Relaxed structures from a DFT study of Cu on Ga's site in GaAs (F-43m)

They can include metastable forms and reference structures, such as a clean host or a free molecule. Learned potentials proposed many of the starting structures, and made any amorphous part.

A periodic cell (As128CuGa127, charge -1, net moment 1 μB), relaxed in DD-r2SCAN (8.6% exact exchange):
256
Lattice="-11.3151 11.3151 11.3151 11.3151 -11.3151 11.3151 11.3151 11.3151 -11.3151" pbc="T T T"
As 9.923 12.638 -9.917
Ga 11.345 8.547 -8.515
Ga 8.476 11.349 -8.477
As 7.073 7.08 -7.074
As 12.726 7.091 -7.079
As 9.894 9.909 -7.075
As 7.049 12.732 -7.05
Ga 5.661 5.662 -5.661
Ga 11.318 5.671 -5.665
Ga 8.49 8.496 -5.661
Ga 8.479 14.146 -5.655
Ga 5.643 11.318 -5.644
As 7.076 4.246 -4.247
As 12.728 4.248 -4.247
As 4.24 7.066 -4.241
As 9.9 7.076 -4.243
As 7.067 9.9 -4.24
As 4.23 12.733 -4.231
As 9.898 12.728 -4.242
Ga 11.315 2.83 -2.832
Ga 2.828 5.641 -2.828
Ga 8.488 5.66 -2.831
Ga 14.145 5.655 -2.826
Ga 5.654 8.483 -2.828
Ga 11.316 8.488 -2.829
Ga 2.82 11.316 -2.821
Ga 8.482 11.318 -2.829
Ga 5.648 14.152 -2.823
Ga 2.814 17.001 -2.814
As 12.728 1.414 -1.416
As 4.237 4.226 -1.412
As 9.9 4.243 -1.415
As 15.558 4.239 -1.413
As 1.411 7.055 -1.411
As 7.068 7.067 -1.413
As 12.729 7.072 -1.413
As 4.237 9.897 -1.412
As 9.898 9.901 -1.414
As 1.409 12.735 -1.41
As 7.065 12.732 -1.413
As 4.234 15.572 -1.412
Ga 5.65 0 0.001
Ga 11.314 0 0
Ga 16.979 0 0.001
Cu 22.626 0 0
Ga 2.802 2.771 -0.031
Ga 8.484 2.826 -0.002
Ga 14.144 2.826 0.003
Ga 19.828 2.769 0.035
Ga -0.001 5.624 0.001
Ga 5.65 5.645 -0.004
Ga 16.978 5.645 0.005
Ga 11.314 5.657 0.001
Ga 2.823 8.475 -0.002
Ga 8.482 8.485 0
Ga -0.001 11.315 0
Ga 5.651 11.315 0.001
Ga 8.482 14.145 0.002
Ga 2.823 14.155 0.003
Ga -0.001 17.006 0
As 7.071 -1.414 1.417
As 12.728 -1.414 1.417
As 18.39 -1.407 1.42
As 1.395 -1.319 1.393
As 4.24 1.408 1.421
As 9.9 1.413 1.417
As 15.557 1.413 1.417
As 1.406 4.201 1.409
As 7.071 4.239 1.414
As 12.728 4.243 1.416
As 18.392 4.225 1.413
As -1.413 7.055 1.413
As 4.234 7.058 1.413
As 9.899 7.072 1.414
As 15.56 7.067 1.414
As 1.409 9.895 1.411
As 7.065 9.898 1.414
As -1.412 12.735 1.411
As 4.237 12.733 1.413
As 9.897 12.729 1.415
As 1.411 15.574 1.412
Ga 5.658 -2.83 2.835
Ga 11.315 -2.831 2.833
Ga 16.976 -2.819 2.824
Ga 2.836 -0.03 2.838
Ga 8.485 -0.003 2.833
Ga 14.143 0.002 2.833
Ga -0.035 2.773 2.805
Ga 5.654 2.82 2.825
Ga 11.313 2.83 2.832
Ga 16.969 2.83 2.836
Ga -2.831 5.642 2.83
Ga 2.814 5.628 2.816
Ga 8.483 5.655 2.827
Ga 14.14 5.66 2.831
Ga -0.004 8.475 2.825
Ga 5.648 8.477 2.824
Ga 11.312 8.488 2.83
Ga -2.822 11.316 2.822
Ga 2.82 11.314 2.822
Ga 8.482 11.312 2.83
Ga 5.654 14.146 2.829
Ga 0.001 14.155 2.825
Ga -2.816 17.002 2.815
Ga 2.828 16.989 2.829
As 7.075 -4.247 4.248
As 12.728 -4.249 4.247
As 9.901 -1.418 4.249
As 15.554 -1.415 4.248
As 1.419 1.408 4.241
As 7.074 1.414 4.248
As 12.727 1.417 4.249
As -1.414 4.228 4.24
As 4.24 4.235 4.242
As 9.9 4.246 4.246
As 15.552 4.247 4.248
As -4.243 7.067 4.242
As 1.411 7.058 4.236
As 7.067 7.068 4.238
As 12.728 7.075 4.244
As -1.413 9.897 4.239
As 4.23 9.896 4.232
As 9.898 9.901 4.243
As -4.233 12.733 4.232
As 1.411 12.733 4.239
As 7.067 12.73 4.241
As -1.413 15.572 4.236
As 4.24 15.563 4.242
As 4.263 -1.417 4.264
Ga 2.822 8.478 5.65
Ga -5.646 11.318 5.645
Ga 5.643 11.311 5.645
Ga -2.824 14.152 5.65
Ga 5.661 -5.662 5.662
Ga 2.833 -2.83 5.66
Ga 8.491 -2.838 5.666
Ga 14.142 -2.832 5.66
Ga -0.001 0 5.651
Ga 5.669 -0.003 5.671
Ga 11.314 0 5.663
Ga 2.823 2.82 5.655
Ga 8.486 2.831 5.66
Ga 14.137 2.837 5.666
Ga -0.006 5.646 5.653
Ga -5.663 5.662 5.662
Ga 5.652 5.653 5.654
Ga 11.309 5.668 5.663
Ga -2.829 8.484 5.656
Ga 8.479 8.484 5.655
Ga -0.001 11.315 5.653
Ga 2.827 14.146 5.656
Ga 8.491 14.134 5.662
As 9.902 -4.258 7.081
As 4.246 -4.247 7.077
As 1.415 -1.414 7.073
As 7.082 -1.419 7.084
As 12.726 -1.419 7.077
As 4.246 1.414 7.076
As 9.902 1.418 7.077
As -4.248 4.247 7.078
As 1.413 4.239 7.073
As 7.072 4.247 7.074
As 12.726 4.257 7.08
As -7.075 7.08 7.074
As -1.415 7.068 7.07
As 4.237 7.068 7.068
As 9.901 7.087 7.076
As -4.241 9.9 7.068
As 1.412 9.898 7.067
As 7.049 9.897 7.051
As -7.052 12.732 7.051
As -1.414 12.732 7.067
As 4.239 12.73 7.069
As 9.894 12.72 7.077
As 7.073 15.55 7.075
Ga 8.499 -5.687 8.501
Ga 5.665 -2.838 8.492
Ga 11.316 -2.84 8.492
Ga 2.831 -0.003 8.487
Ga 8.493 -0.001 8.494
Ga -0.003 2.826 8.486
Ga 5.659 2.831 8.487
Ga 11.312 2.84 8.491
Ga -2.832 5.66 8.489
Ga 2.825 5.655 8.485
Ga 8.484 5.673 8.486
Ga -5.662 8.495 8.492
Ga -0.002 8.485 8.484
Ga 5.654 8.484 8.48
Ga 11.278 8.542 8.511
Ga -8.479 11.346 8.478
Ga -2.83 11.318 8.483
Ga 2.828 11.312 8.483
Ga 8.477 11.279 8.479
Ga -5.657 14.145 8.481
Ga 5.661 14.133 8.493
As 9.907 -7.116 9.909
As 7.079 -4.258 9.903
As 4.248 -1.418 9.903
As 9.903 -1.421 9.905
As 1.415 1.413 9.901
As 7.076 1.418 9.903
As -1.416 4.243 9.902
As 4.245 4.247 9.902
As 9.902 4.26 9.904
As -4.244 7.076 9.902
As 1.413 7.072 9.901
As 7.075 7.088 9.903
As 12.72 7.114 9.907
As -7.075 9.908 9.895
As -1.416 9.901 9.899
As 4.242 9.901 9.899
As 9.922 9.991 9.92
As -9.919 12.635 9.925
As -4.244 12.728 9.899
As 7.075 12.72 9.896
Ga 2.831 -2.831 11.317
Ga 8.49 -2.84 11.318
Ga -0.001 0 11.316
Ga 5.662 0 11.316
Ga 2.831 2.83 11.315
Ga 8.49 2.84 11.313
Ga -5.665 5.67 11.32
Ga -0.001 5.657 11.316
Ga 5.662 5.669 11.311
Ga -8.515 8.545 11.346
Ga -2.831 8.488 11.318
Ga 2.829 8.488 11.313
Ga 8.511 8.544 11.279
As 1.415 -1.414 12.73
As 7.076 -1.418 12.728
As 4.248 1.417 12.729
As -4.248 4.248 12.73
As 1.414 4.243 12.729
As 7.078 4.257 12.728
As -7.079 7.09 12.727
As -1.415 7.072 12.731
As 4.242 7.076 12.73
As 9.906 7.115 12.721
Ga 5.658 -2.831 14.144
Ga 2.831 0.002 14.145
Ga 0.001 2.826 14.145
Ga 5.665 2.837 14.139
Ga -2.827 5.655 14.147
Ga 2.83 5.66 14.142
As 4.246 -1.415 15.556
As 1.415 1.413 15.558
As -1.415 4.239 15.559
As 4.246 4.246 15.554
Ga 2.822 -2.82 16.977
Ga -0.001 -0.001 16.98
Ga 2.833 2.83 16.971
Ga 0.003 5.644 16.981
As 1.418 -1.408 18.391
As 1.411 4.224 18.395
Ga 0.031 2.767 19.831

A periodic cell (As128CuGa127, charge -2), relaxed in DD-r2SCAN (8.6% exact exchange):
256
Lattice="-11.3151 11.3151 11.3151 11.3151 -11.3151 11.3151 11.3151 11.3151 -11.3151" pbc="T T T"
Ga 11.371 8.52 -8.52
Ga 8.519 11.371 -8.52
As 7.078 7.079 -7.078
As 12.728 7.068 -7.067
As 9.905 9.905 -7.098
As 7.067 12.729 -7.067
Ga 5.665 5.666 -5.665
Ga 11.324 5.658 -5.657
Ga 8.502 8.503 -5.677
Ga 5.657 11.325 -5.657
As 7.075 4.247 -4.247
As 12.731 4.238 -4.238
As 4.247 7.076 -4.247
As 9.902 7.076 -4.249
As 7.075 9.903 -4.249
As 4.238 12.731 -4.238
Ga 5.652 2.835 -2.835
Ga 11.317 2.826 -2.825
Ga 16.992 2.812 -2.812
Ga 2.834 5.652 -2.835
Ga 8.49 5.663 -2.835
Ga 14.149 5.652 -2.824
Ga 5.662 8.49 -2.835
Ga 11.318 8.488 -2.836
Ga 2.825 11.317 -2.825
Ga 8.488 11.319 -2.836
Ga 5.651 14.15 -2.824
Ga 2.812 16.993 -2.812
As 1.36 1.36 -1.36
As 7.062 1.414 -1.414
As 12.732 1.412 -1.412
As 18.413 1.41 -1.409
As 4.247 4.247 -1.413
As 9.899 4.243 -1.415
As 15.564 4.239 -1.412
As 1.413 7.063 -1.414
As 7.076 7.077 -1.416
As 12.729 7.072 -1.415
As 4.243 9.9 -1.415
As 9.902 9.903 -1.417
As 1.412 12.733 -1.412
As 7.071 12.73 -1.415
As 4.239 15.565 -1.412
As 1.409 18.413 -1.409
Ga 2.794 2.795 -0.056
Cu -0.001 0 0.001
Ga 5.631 0 0
Ga 11.314 0 0
Ga 16.998 0 0
Ga 8.478 2.827 -0.004
Ga 14.151 2.827 0.005
Ga -0.001 5.632 0
Ga 5.657 5.657 -0.009
Ga 11.314 5.658 0
Ga 2.826 8.479 -0.004
Ga 8.489 8.489 -0.002
Ga -0.001 11.315 0.001
Ga 5.657 11.315 0.001
Ga 2.826 14.151 0.005
Ga -0.001 16.998 0
As 1.36 -1.36 1.361
As 7.062 -1.414 1.414
As 12.732 -1.412 1.413
As 18.413 -1.41 1.41
As -1.361 1.36 1.361
As 4.216 1.41 1.41
As 9.896 1.412 1.413
As 15.567 1.414 1.414
As 1.409 4.217 1.41
As 7.065 4.239 1.413
As 12.73 4.243 1.416
As -1.415 7.063 1.414
As 4.239 7.065 1.413
As 9.899 7.072 1.416
As 1.412 9.897 1.413
As 7.071 9.9 1.416
As -1.413 12.733 1.413
As 4.243 12.731 1.416
As 1.413 15.567 1.414
As -1.41 18.413 1.41
Ga 5.652 -2.835 2.835
Ga 11.317 -2.826 2.826
Ga 16.992 -2.812 2.813
Ga 2.794 -0.056 2.795
Ga 8.478 -0.004 2.827
Ga 14.151 0.004 2.827
Ga -0.057 2.795 2.795
Ga 5.636 2.812 2.813
Ga 11.312 2.826 2.826
Ga 16.977 2.835 2.835
Ga 2.811 5.637 2.813
Ga -2.836 5.652 2.835
Ga 8.479 5.652 2.825
Ga 14.139 5.663 2.835
Ga -0.005 8.479 2.827
Ga 5.651 8.48 2.825
Ga 11.31 8.488 2.837
Ga -2.826 11.317 2.826
Ga 2.825 11.313 2.826
Ga 8.488 11.311 2.837
Ga 5.662 14.14 2.836
Ga 0.003 14.151 2.827
Ga -2.813 16.993 2.813
Ga 2.834 16.978 2.835
As 7.075 -4.247 4.248
As 12.731 -4.238 4.239
As 4.247 -1.414 4.248
As 9.899 -1.415 4.244
As 15.564 -1.412 4.24
As 1.409 1.41 4.217
As 7.065 1.412 4.24
As 12.73 1.415 4.244
As -1.414 4.247 4.248
As 4.236 4.236 4.237
As 9.898 4.238 4.239
As 15.554 4.247 4.248
As -4.248 7.076 4.248
As 1.412 7.065 4.24
As 7.067 7.068 4.24
As -1.416 9.9 4.244
As 4.238 9.899 4.239
As -4.239 12.731 4.239
As 1.414 12.731 4.244
As -1.413 15.565 4.24
As 4.247 15.554 4.248
As 12.727 7.076 4.25
As 9.9 9.901 4.253
As 7.075 12.727 4.25
Ga -0.001 0 5.632
Ga 2.812 2.812 5.638
Ga 5.649 5.649 5.65
Ga 5.665 -5.666 5.666
Ga 11.324 -5.658 5.658
Ga 2.834 -2.835 5.653
Ga 8.49 -2.835 5.664
Ga 14.149 -2.825 5.653
Ga 5.657 -0.01 5.658
Ga 11.314 0 5.658
Ga -2.836 2.835 5.653
Ga 8.479 2.825 5.652
Ga 14.139 2.835 5.664
Ga -5.666 5.666 5.666
Ga -0.01 5.657 5.658
Ga 11.305 5.658 5.658
Ga -2.836 8.49 5.664
Ga 2.824 8.48 5.652
Ga 8.479 8.48 5.663
Ga -5.658 11.325 5.658
Ga -0.001 11.315 5.658
Ga 5.657 11.305 5.658
Ga 2.834 14.14 5.664
Ga -2.825 14.15 5.653
As 7.078 -7.079 7.079
As 12.728 -7.068 7.068
As 4.247 -4.247 7.076
As 9.902 -4.25 7.076
As 1.413 -1.414 7.063
As 7.076 -1.416 7.077
As 12.729 -1.415 7.072
As -1.415 1.414 7.063
As 4.239 1.412 7.066
As 9.899 1.416 7.072
As -4.248 4.247 7.076
As 1.412 4.239 7.066
As 7.067 4.239 7.068
As 12.727 4.25 7.076
As -7.079 7.079 7.079
As -1.417 7.077 7.077
As 4.239 7.068 7.068
As 9.901 7.068 7.068
As -4.25 9.903 7.076
As 1.415 9.9 7.072
As 7.067 9.901 7.068
As -7.068 12.729 7.068
As -1.416 12.73 7.072
As 4.249 12.727 7.076
Ga 11.371 -8.52 8.521
Ga 8.502 -5.678 8.503
Ga 5.662 -2.835 8.491
Ga 11.318 -2.836 8.489
Ga 2.826 -0.004 8.479
Ga 8.489 -0.002 8.49
Ga -0.005 2.827 8.479
Ga 5.651 2.825 8.481
Ga 11.31 2.836 8.489
Ga -2.836 5.663 8.491
Ga 2.824 5.652 8.481
Ga 8.479 5.663 8.481
Ga -5.679 8.503 8.503
Ga -0.003 8.489 8.49
Ga 5.662 8.48 8.48
Ga 11.258 8.52 8.52
Ga -2.837 11.319 8.489
Ga 2.836 11.311 8.489
Ga 8.519 11.259 8.52
Ga -8.521 11.371 8.52
As 9.905 -7.098 9.906
As 7.075 -4.25 9.903
As 4.243 -1.415 9.9
As 9.902 -1.418 9.903
As 1.412 1.412 9.898
As 7.071 1.416 9.9
As -1.416 4.243 9.9
As 4.238 4.238 9.899
As 9.9 4.252 9.902
As -4.25 7.076 9.903
As 1.415 7.072 9.9
As 7.067 7.068 9.902
As -7.099 9.905 9.906
As -1.419 9.903 9.903
As 4.252 9.901 9.902
As 9.954 9.955 9.955
Ga 5.657 -5.658 11.325
Ga 2.825 -2.826 11.318
Ga 8.488 -2.836 11.32
Ga -0.001 0 11.316
Ga 5.657 0 11.316
Ga -2.826 2.826 11.318
Ga 2.825 2.826 11.313
Ga 8.488 2.836 11.312
Ga -5.658 5.658 11.325
Ga -0.001 5.658 11.316
Ga 5.657 5.658 11.306
Ga -2.837 8.488 11.32
Ga 2.836 8.488 11.312
Ga 8.519 8.52 11.259
Ga 8.519 -8.52 11.372
Ga -8.521 8.52 11.372
As 7.067 -7.068 12.729
As 4.238 -4.238 12.732
As 1.412 -1.412 12.734
As 7.071 -1.415 12.731
As -1.413 1.412 12.734
As 4.243 1.415 12.731
As -4.239 4.238 12.732
As 1.414 4.243 12.731
As 7.075 4.25 12.728
As -7.069 7.068 12.729
As -1.416 7.072 12.731
As 4.249 7.076 12.728
Ga 5.662 2.835 14.14
Ga 2.834 5.663 14.14
Ga 5.651 -2.825 14.151
Ga 2.826 0.004 14.152
Ga 0.003 2.827 14.152
Ga -2.825 5.652 14.151
As 4.239 -1.412 15.565
As 1.413 1.414 15.568
As -1.413 4.239 15.565
As 4.247 4.247 15.555
Ga 2.812 -2.812 16.993
Ga -0.001 0 16.999
Ga -2.813 2.812 16.993
Ga 2.834 2.835 16.978
As 1.409 -1.41 18.414
As -1.41 1.41 18.414

A periodic cell (As128CuGa127, net moment 2 μB), relaxed in r2SCAN:
256
Lattice="-11.3357 11.3357 11.3357 11.3357 -11.3357 11.3357 11.3357 11.3357 -11.3357" pbc="T T T"
Ga 11.332 11.335 -11.332
As 9.914 12.752 -9.913
Ga 11.333 8.503 -8.499
Ga 8.493 11.337 -8.492
As 7.08 7.087 -7.079
As 12.751 7.085 -7.085
As 9.913 9.92 -7.079
As 7.075 12.755 -7.073
Ga 5.663 5.668 -5.664
Ga 11.335 5.667 -5.669
Ga 8.492 8.507 -5.661
Ga 5.634 11.368 -5.629
As 7.084 4.249 -4.251
As 12.752 4.25 -4.251
As 9.915 7.086 -4.25
As 15.586 7.083 -4.25
As 7.069 9.924 -4.245
As 12.751 9.918 -4.25
As 4.215 12.74 -4.17
As 9.915 12.754 -4.25
Ga 5.668 14.181 -2.87
Ga 5.669 2.832 -2.832
Ga 11.336 2.834 -2.834
Ga 8.497 5.669 -2.835
Ga 14.169 5.666 -2.833
Ga 5.638 8.52 -2.822
Ga 11.333 8.501 -2.831
Ga 8.491 11.339 -2.832
Ga 2.837 17.002 -2.832
As 4.189 9.959 -1.467
As 1.478 12.713 -1.466
As 1.415 1.416 -1.415
As 7.088 1.415 -1.414
As 12.752 1.417 -1.414
As 18.416 1.415 -1.415
As 4.25 4.248 -1.417
As 15.585 4.249 -1.415
As 9.917 4.251 -1.414
As 7.077 7.088 -1.417
As 12.752 7.083 -1.415
As 9.915 9.919 -1.419
As 7.073 12.761 -1.425
As 4.258 15.589 -1.42
As 1.416 18.423 -1.417
Ga 5.67 0 0.004
Ga 11.338 -0.002 0.005
Ga 16.999 0.001 0.005
Ga 2.835 2.832 0.001
Ga 8.505 2.831 0.005
Ga 14.17 2.832 0.005
Ga 19.835 2.831 0.002
Ga 5.666 5.667 0
Ga 11.336 5.665 0.004
Ga 2.845 8.513 -0.032
Ga 8.495 8.503 -0.003
Ga 5.634 11.326 -0.042
Ga 11.333 11.334 -0.002
Ga 2.822 14.158 -0.031
Ga 8.495 14.168 -0.007
Ga 0 17.004 0
As 1.415 -1.415 1.42
As 7.089 -1.417 1.422
As 12.754 -1.416 1.425
As 18.413 -1.416 1.426
As 4.252 1.415 1.42
As 9.925 1.416 1.427
As 15.584 1.416 1.425
As 1.416 4.248 1.416
As 7.086 4.248 1.42
As 12.753 4.247 1.425
As 4.248 7.084 1.411
As 9.917 7.084 1.417
As 1.419 9.917 1.402
As 7.072 9.922 1.402
As 4.247 12.755 1.402
As 9.915 12.752 1.412
As 1.418 15.587 1.411
As 7.082 15.587 1.413
As -1.42 18.423 1.42
Ga 5.667 -2.833 2.835
Ga 11.334 -2.837 2.839
Ga 2.833 0 2.837
Ga 8.509 -0.002 2.843
Ga -0.001 2.833 2.835
Ga 5.669 2.832 2.837
Ga 17.003 2.836 2.839
Ga -2.833 5.669 2.832
Ga 2.832 5.668 2.83
Ga 8.502 5.667 2.835
Ga 14.17 5.669 2.837
Ga 0.004 8.504 2.824
Ga 5.663 8.504 2.824
Ga 11.334 8.503 2.833
Ga -2.825 11.334 2.824
Ga 2.833 11.336 2.817
Ga 8.492 11.337 2.824
Ga 0.003 14.168 2.824
Ga 5.662 14.167 2.824
Ga -2.836 17.004 2.835
Ga 2.835 17.003 2.83
Ga 16.992 -2.826 2.851
Ga 14.169 0 2.85
Ga 11.346 2.825 2.851
As -1.415 4.253 4.249
As -4.247 7.091 4.247
As 1.418 7.086 4.247
As 7.083 7.085 4.248
As -1.413 9.92 4.246
As 4.248 9.919 4.244
As 9.913 9.919 4.246
As -4.246 12.752 4.246
As 1.418 12.752 4.245
As 7.079 12.751 4.246
As -1.417 15.586 4.248
As 4.249 15.585 4.247
As 12.748 -4.256 4.254
As 4.251 -1.417 4.253
As 9.927 -1.42 4.263
As 15.575 -1.412 4.281
As 1.416 1.416 4.253
As 7.089 1.416 4.256
As 12.763 1.411 4.281
As 9.922 4.249 4.257
As 4.251 4.251 4.251
As 15.589 4.255 4.254
As 12.752 7.086 4.252
Ga 2.834 -2.835 5.669
Ga 8.502 -2.84 5.667
Ga 14.134 -2.823 5.696
Ga -0.003 0.002 5.672
Ga 5.67 -0.002 5.672
Ga 11.368 -0.032 5.707
Ga -2.835 2.839 5.667
Ga 2.832 2.834 5.669
Ga 8.51 2.829 5.675
Ga 14.203 2.822 5.696
Ga -5.662 5.673 5.665
Ga 0.001 5.67 5.666
Ga 5.667 5.668 5.667
Ga 11.339 5.667 5.672
Ga -2.83 8.505 5.665
Ga 2.835 8.503 5.664
Ga 8.499 8.504 5.666
Ga -5.665 11.334 5.665
Ga 0.002 11.337 5.663
Ga 5.664 11.334 5.663
Ga 11.331 11.337 5.665
Ga -2.832 14.167 5.666
Ga 2.832 14.168 5.664
Ga 8.496 14.166 5.665
Ga 5.665 17.001 5.666
As 9.901 -4.273 7.082
As 15.579 -4.249 7.087
As 7.088 -1.418 7.086
As 4.251 1.418 7.086
As 9.933 1.411 7.091
As 7.087 4.25 7.086
As 12.758 4.248 7.087
As -4.234 4.272 7.082
As 1.416 4.252 7.085
As -7.084 7.087 7.084
As -1.409 7.094 7.083
As 4.25 7.085 7.085
As 9.918 7.086 7.085
As -4.248 9.92 7.084
As 1.419 9.921 7.083
As 7.082 9.919 7.084
As -7.083 12.752 7.084
As -1.416 12.752 7.084
As 4.247 12.75 7.083
As 9.915 12.751 7.084
As 7.075 15.577 7.083
As 12.787 -1.405 7.166
Ga 11.333 -8.503 8.501
Ga 8.491 -5.68 8.501
Ga 14.165 -5.667 8.504
Ga 5.669 -2.835 8.501
Ga 11.334 -2.846 8.465
Ga 2.833 0 8.502
Ga 8.511 -0.004 8.504
Cu 14.168 0 8.463
Ga -0.003 2.835 8.501
Ga 5.669 2.834 8.504
Ga 11.364 2.816 8.514
Ga -2.825 5.68 8.501
Ga 2.833 5.669 8.503
Ga 8.505 5.666 8.5
Ga -5.667 8.503 8.501
Ga 0.005 8.507 8.502
Ga 5.666 8.502 8.502
Ga 11.333 8.504 8.504
Ga -8.502 11.336 8.502
Ga -2.831 11.335 8.503
Ga 2.833 11.335 8.502
Ga 8.498 11.336 8.503
Ga 5.662 14.164 8.502
As 9.915 -7.09 9.919
As 7.084 -4.253 9.918
As 12.744 -4.253 9.915
As 4.251 -1.417 9.918
As 9.929 -1.426 9.911
As 1.415 1.417 9.918
As 7.087 1.416 9.917
As 9.925 4.248 9.919
As -1.418 4.253 9.918
As 4.25 4.252 9.921
As -4.248 7.089 9.919
As 1.417 7.086 9.921
As 7.085 7.084 9.921
As -7.084 9.919 9.92
As -1.414 9.92 9.921
As 4.25 9.918 9.922
As 9.914 9.92 9.922
Ga 5.667 -5.668 11.336
Ga 11.335 -5.671 11.332
Ga 2.833 -2.834 11.335
Ga 8.507 -2.833 11.328
Ga 5.669 0.001 11.334
Ga 11.367 0.009 11.294
Ga 2.833 2.833 11.335
Ga 8.507 2.832 11.333
Ga -5.669 5.671 11.332
Ga -0.001 5.668 11.336
Ga 5.666 5.67 11.339
Ga -8.504 8.503 11.337
Ga -2.833 8.504 11.337
Ga 2.832 8.503 11.341
Ga 8.497 8.504 11.34
As 9.92 -4.251 12.749
As 7.087 -1.417 12.748
As 9.93 1.414 12.738
As 7.084 -7.085 12.753
As 4.251 -4.25 12.753
As 1.416 -1.417 12.752
As 4.25 1.416 12.752
As 1.415 4.249 12.753
As 7.085 4.251 12.753
As -7.085 7.088 12.752
As -1.418 7.084 12.753
As 4.249 7.088 12.761
Ga 5.67 -2.831 14.167
Ga 2.833 0 14.169
Ga -0.003 2.831 14.167
Ga 5.668 2.832 14.169
Ga -2.837 5.666 14.167
Ga 2.832 5.666 14.172
As 4.251 -1.416 15.585
As 1.415 1.416 15.585
As -1.422 4.244 15.583
As 4.25 4.249 15.587
As -4.254 7.082 15.585
Ga 2.835 -2.833 17.004
Ga 2.831 2.832 17.004
Ga -0.007 5.662 17
As 1.414 -1.416 18.42
As 1.414 4.248 18.42
